Relaxed structures: Fm-3m NaCl(110) on Pnma LaAsTe(001)

6 cells of NaCl(110) on 4 of LaAsTe(001), with [1-10] along [100]; the film is strained by +0.6% and +0.5% in the plane and −0.3% along its normal. The learned potential PET-MAD placed the film on the substrate, for up to three pairs of terminations. DFT then relaxed up to 6 Å on each side of the interface, with the rest of the substrate held and the rest of the film rigid, and the same atoms of each slab alone.

The interface (40 As, 60 Cl, 40 La, 60 Na and 40 Te atoms), relaxed in r2SCAN+rVV10:
240
Lattice="0 7.8981 0 -16.7335 0 0 0 0 60.48" pbc="T T F"
Te -15.685 3.256 7.893
Te -11.502 3.256 7.893
Te -7.319 3.256 7.893
Te -3.135 3.256 7.893
La -13.588 5.448 8.481
La -9.404 5.448 8.481
La -5.221 5.448 8.481
La -1.038 5.448 8.481
As -13.598 0.599 9.115
As -9.415 0.599 9.115
As -5.231 0.599 9.115
As -1.048 0.599 9.115
As -15.686 7.234 10.028
As -11.503 7.234 10.028
As -7.319 7.234 10.028
As -3.136 7.234 10.028
La -15.687 2.127 11.177
La -11.504 2.127 11.177
La -7.321 2.127 11.177
La -3.137 2.127 11.177
Te -13.595 4.531 11.424
Te -9.412 4.531 11.424
Te -5.228 4.531 11.424
Te -1.045 4.531 11.424
La -15.688 6.134 13.241
La -11.504 6.134 13.241
La -7.321 6.134 13.241
La -3.138 6.134 13.241
Te -13.596 0.729 13.294
Te -9.413 0.729 13.294
Te -5.229 0.729 13.294
Te -1.046 0.729 13.294
As -15.688 3.251 14.456
As -11.504 3.251 14.456
As -7.321 3.251 14.456
As -3.138 3.251 14.456
As -13.596 4.647 15.255
As -9.413 4.647 15.255
As -5.229 4.647 15.255
As -1.046 4.647 15.255
Te -15.688 7.169 16.417
Te -11.504 7.169 16.417
Te -7.321 7.169 16.417
Te -3.138 7.169 16.417
La -13.596 1.764 16.47
La -9.413 1.764 16.47
La -5.229 1.764 16.47
La -1.046 1.764 16.47
La -13.596 5.713 18.421
La -9.413 5.713 18.421
La -5.229 5.713 18.421
La -1.046 5.713 18.421
Te -15.688 3.22 18.474
Te -11.504 3.22 18.474
Te -7.321 3.22 18.474
Te -3.138 3.22 18.474
As -13.596 0.698 19.636
As -9.413 0.698 19.636
As -5.229 0.698 19.636
As -1.046 0.698 19.636
As -15.688 7.2 20.435
As -11.504 7.2 20.435
As -7.321 7.2 20.435
As -3.138 7.2 20.435
Te -13.596 4.678 21.597
Te -9.413 4.678 21.597
Te -5.229 4.678 21.597
Te -1.046 4.678 21.597
La -15.688 2.185 21.65
La -11.504 2.185 21.65
La -7.321 2.185 21.65
La -3.138 2.185 21.65
La -15.688 6.134 23.601
La -11.504 6.134 23.601
La -7.321 6.134 23.601
La -3.138 6.134 23.601
Te -13.596 0.729 23.654
Te -9.413 0.729 23.654
Te -5.229 0.729 23.654
Te -1.046 0.729 23.654
As -15.688 3.251 24.816
As -11.504 3.251 24.816
As -7.321 3.251 24.816
As -3.138 3.251 24.816
As -13.596 4.647 25.615
As -9.413 4.647 25.615
As -5.229 4.647 25.615
As -1.046 4.647 25.615
La -13.596 1.764 26.83
La -9.413 1.764 26.83
La -5.229 1.764 26.83
La -1.046 1.764 26.83
Te -15.688 7.169 26.777
Te -11.504 7.169 26.777
Te -7.321 7.169 26.777
Te -3.138 7.169 26.777
Te -7.312 3.259 28.714
La -9.414 5.695 28.742
Te -11.525 3.227 28.803
Te -15.688 3.293 28.823
La -13.589 5.745 28.817
La -5.229 5.72 28.814
Te -3.133 3.248 28.861
La -1.064 5.771 28.9
As -9.438 0.686 29.863
As -5.214 0.708 29.925
As -13.583 0.776 29.936
As -1.076 0.804 30.038
As -7.347 7.183 30.713
As -11.484 7.25 30.735
As -15.696 7.363 30.811
As -3.167 7.312 30.905
La -7.404 2.201 31.721
La -11.381 2.206 31.912
La -15.537 2.359 31.915
Te -9.337 4.72 31.857
La -3.401 2.33 32.017
Te -13.382 4.695 32.044
Te -5.41 4.737 32.01
Te -1.126 4.539 32.175
Na -15.59 6.117 33.457
Na -11.264 6.449 33.648
Cl -9.401 0.825 33.747
Cl -13.474 1.087 33.694
Cl -5.597 1.091 33.689
Na -7.286 6.749 33.694
Na -6.569 3.554 35.017
Cl -3.873 3.588 35.112
Cl -15.432 3.775 35.145
Na -12.783 3.593 35.174
Na -1.318 3.862 35.221
Cl -10.145 3.963 35.154
Cl -6.944 5.789 36.588
Na -9.774 1.875 36.822
Cl -12.639 5.838 36.844
Na -4.106 5.635 36.914
Cl -6.985 1.839 37.01
Na -4.152 1.763 37.012
Cl -1.316 1.757 36.971
Cl -1.326 5.81 37.004
Na -15.295 1.821 37.077
Cl -12.556 1.799 37.118
Na -9.777 5.665 37.091
Na -15.332 5.644 37.181
Cl -9.732 7.715 38.831
Na -6.967 7.706 38.828
Cl -4.19 7.657 38.837
Na -12.511 3.794 38.927
Na -6.965 3.776 38.903
Cl -4.183 3.763 38.931
Na -1.39 3.756 38.919
Cl -15.327 7.705 38.926
Na -12.531 7.704 38.908
Na -1.384 7.729 38.921
Cl -15.322 3.742 39.015
Cl -9.729 3.762 38.971
Na -15.325 1.784 40.892
Cl -12.536 1.784 40.892
Na -9.747 1.784 40.892
Cl -6.958 1.784 40.892
Na -4.17 1.784 40.892
Cl -1.381 1.784 40.892
Na -15.325 5.733 40.892
Cl -12.536 5.733 40.892
Na -9.747 5.733 40.892
Cl -6.958 5.733 40.892
Na -4.17 5.733 40.892
Cl -1.381 5.733 40.892
Cl -15.325 3.759 42.849
Na -12.536 3.759 42.849
Cl -9.747 3.759 42.849
Na -6.958 3.759 42.849
Cl -4.17 3.759 42.849
Na -1.381 3.759 42.849
Cl -15.325 7.708 42.849
Na -12.536 7.708 42.849
Cl -9.747 7.708 42.849
Na -6.958 7.708 42.849
Cl -4.17 7.708 42.849
Na -1.381 7.708 42.849
Na -15.325 1.784 44.805
Cl -12.536 1.784 44.805
Na -9.747 1.784 44.805
Cl -6.958 1.784 44.805
Na -4.17 1.784 44.805
Cl -1.381 1.784 44.805
Na -15.325 5.733 44.805
Cl -12.536 5.733 44.805
Na -9.747 5.733 44.805
Cl -6.958 5.733 44.805
Na -4.17 5.733 44.805
Cl -1.381 5.733 44.805
Cl -15.325 3.759 46.762
Na -12.536 3.759 46.762
Cl -9.747 3.759 46.762
Na -6.958 3.759 46.762
Cl -4.17 3.759 46.762
Na -1.381 3.759 46.762
Cl -15.325 7.708 46.762
Na -12.536 7.708 46.762
Cl -9.747 7.708 46.762
Na -6.958 7.708 46.762
Cl -4.17 7.708 46.762
Na -1.381 7.708 46.762
Na -15.328 1.785 48.688
Cl -12.536 1.783 48.734
Na -9.75 1.785 48.688
Cl -6.958 1.783 48.734
Na -4.172 1.785 48.688
Cl -1.38 1.783 48.734
Na -15.328 5.734 48.688
Cl -12.536 5.733 48.734
Na -9.75 5.734 48.688
Cl -6.958 5.733 48.734
Na -4.172 5.734 48.688
Cl -1.38 5.733 48.734
Cl -15.323 3.76 50.654
Na -12.531 3.762 50.748
Cl -9.746 3.76 50.654
Na -6.953 3.762 50.748
Cl -4.168 3.76 50.654
Na -1.375 3.762 50.748
Cl -15.323 7.709 50.654
Na -12.531 7.711 50.748
Cl -9.746 7.709 50.654
Na -6.953 7.711 50.748
Cl -4.168 7.709 50.654
Na -1.375 7.711 50.748
Na -15.324 1.783 52.455
Na -9.746 1.783 52.455
Na -4.169 1.783 52.455
Na -15.324 5.732 52.455
Na -9.746 5.732 52.455
Na -4.169 5.732 52.455
Cl -12.533 1.784 52.653
Cl -6.955 1.784 52.653
Cl -1.378 1.784 52.653
Cl -12.533 5.734 52.653
Cl -6.955 5.734 52.653
Cl -1.378 5.734 52.653

The strained slab of Fm-3m NaCl(110) alone (60 Cl and 60 Na atoms), relaxed in r2SCAN+rVV10:
120
Lattice="0 7.8981 0 -16.7335 0 0 0 0 30.72" pbc="T T F"
Cl -15.339 3.745 6.532
Cl -9.756 3.748 6.532
Cl -4.179 3.748 6.53
Cl -15.34 7.696 6.531
Cl -9.767 7.696 6.531
Cl -4.187 7.692 6.532
Na -12.548 3.742 6.726
Na -6.968 3.748 6.724
Na -1.39 3.745 6.728
Na -12.561 7.696 6.727
Na -6.983 7.693 6.728
Na -1.402 7.695 6.727
Na -15.343 1.772 8.434
Na -9.761 1.773 8.432
Na -4.191 1.773 8.426
Na -15.339 5.724 8.432
Na -9.76 5.72 8.432
Na -4.179 5.719 8.435
Cl -12.553 1.772 8.536
Cl -6.969 1.776 8.532
Cl -1.399 1.772 8.533
Cl -12.549 5.719 8.533
Cl -6.973 5.722 8.534
Cl -1.393 5.722 8.534
Cl -15.34 3.745 10.459
Na -12.55 3.745 10.501
Cl -9.762 3.743 10.46
Cl -4.183 3.746 10.459
Na -1.393 3.747 10.504
Na -6.968 3.751 10.506
Cl -15.338 7.695 10.459
Na -12.546 7.695 10.506
Cl -9.758 7.694 10.458
Na -6.969 7.699 10.5
Cl -4.181 7.694 10.46
Na -1.392 7.697 10.504
Na -15.337 1.771 12.429
Cl -12.548 1.771 12.429
Na -9.759 1.771 12.429
Cl -6.97 1.771 12.429
Na -4.181 1.771 12.429
Cl -1.392 1.771 12.429
Na -15.337 5.72 12.429
Cl -12.548 5.72 12.429
Na -9.759 5.72 12.429
Cl -6.97 5.72 12.429
Na -4.181 5.72 12.429
Cl -1.392 5.72 12.429
Cl -15.337 3.745 14.385
Na -12.548 3.745 14.385
Cl -9.759 3.745 14.385
Na -6.97 3.745 14.385
Cl -4.181 3.745 14.385
Na -1.392 3.745 14.385
Cl -15.337 7.694 14.385
Na -12.548 7.694 14.385
Cl -9.759 7.694 14.385
Na -6.97 7.694 14.385
Cl -4.181 7.694 14.385
Na -1.392 7.694 14.385
Na -15.337 1.771 16.342
Cl -12.548 1.771 16.342
Na -9.759 1.771 16.342
Cl -6.97 1.771 16.342
Na -4.181 1.771 16.342
Cl -1.392 1.771 16.342
Na -15.337 5.72 16.342
Cl -12.548 5.72 16.342
Na -9.759 5.72 16.342
Cl -6.97 5.72 16.342
Na -4.181 5.72 16.342
Cl -1.392 5.72 16.342
Cl -15.337 3.745 18.299
Na -12.548 3.745 18.299
Cl -9.759 3.745 18.299
Na -6.97 3.745 18.299
Cl -4.181 3.745 18.299
Na -1.392 3.745 18.299
Cl -15.337 7.694 18.299
Na -12.548 7.694 18.299
Cl -9.759 7.694 18.299
Na -6.97 7.694 18.299
Cl -4.181 7.694 18.299
Na -1.392 7.694 18.299
Na -15.339 1.771 20.225
Na -9.761 1.771 20.225
Na -4.184 1.771 20.225
Na -15.339 5.72 20.225
Na -9.761 5.72 20.225
Na -4.184 5.72 20.225
Cl -12.547 1.77 20.271
Cl -6.97 1.77 20.271
Cl -1.392 1.77 20.271
Cl -12.547 5.719 20.271
Cl -6.97 5.719 20.271
Cl -1.392 5.719 20.271
Cl -15.335 3.746 22.191
Cl -9.757 3.746 22.191
Cl -4.179 3.746 22.191
Cl -15.335 7.695 22.191
Cl -9.757 7.695 22.191
Cl -4.179 7.695 22.191
Na -12.543 3.748 22.285
Na -6.965 3.748 22.285
Na -1.387 3.748 22.285
Na -12.543 7.697 22.285
Na -6.965 7.697 22.285
Na -1.387 7.697 22.285
Na -15.336 1.769 23.992
Na -9.758 1.769 23.992
Na -4.18 1.769 23.992
Na -15.336 5.718 23.992
Na -9.758 5.718 23.992
Na -4.18 5.718 23.992
Cl -12.545 1.771 24.19
Cl -6.967 1.771 24.19
Cl -1.389 1.771 24.19
Cl -12.545 5.72 24.19
Cl -6.967 5.72 24.19
Cl -1.389 5.72 24.19
